Relaxed structures: Fm-3m NdSb(100) on Fm-3m YSb(100)

1 cell of NdSb(100) on 1 of YSb(100), with [01-1] along [011]; the film is strained by −3.0% and −3.0% in the plane and +0.5% along its normal. The learned potential PET-MAD placed the film on the substrate, for up to three pairs of terminations. DFT then relaxed up to 6 Å on each side of the interface, with the rest of the substrate held and the rest of the film rigid, and the same atoms of each slab alone.

The interface (4 Nd, 8 Sb and 4 Y atoms), relaxed in r2SCAN+rVV10:
16
Lattice="4.3787 0 0 0 4.3787 0 0 0 35.84" pbc="T T F"
Sb 4.376 0.008 6.693
Y 2.186 2.198 6.942
Y 0.001 0.006 9.851
Sb 2.188 2.196 9.931
Sb 0.001 0.003 12.978
Y 2.191 2.192 13.007
Y 0.003 0 16.091
Sb 2.192 2.189 16.089
Sb 0.005 4.375 19.233
Nd 2.195 2.186 19.26
Sb 2.196 2.182 22.475
Nd 0.007 4.372 22.454
Nd 2.197 2.18 25.68
Sb 0.008 4.37 25.664
Nd 0.008 4.377 28.873
Sb 2.196 2.187 29.037

The strained slab of Fm-3m NdSb(100) alone (4 Nd and 4 Sb atoms), relaxed in r2SCAN+rVV10:
8
Lattice="4.3787 0 0 0 4.3787 0 0 0 23.04" pbc="T T F"
Sb 0.014 4.355 6.648
Nd 2.203 2.166 6.838
Nd 0.014 4.354 9.92
Sb 2.203 2.165 9.969
Sb 0.014 4.354 13.146
Nd 2.204 2.163 13.161
Nd 0.015 4.36 16.354
Sb 2.202 2.17 16.518
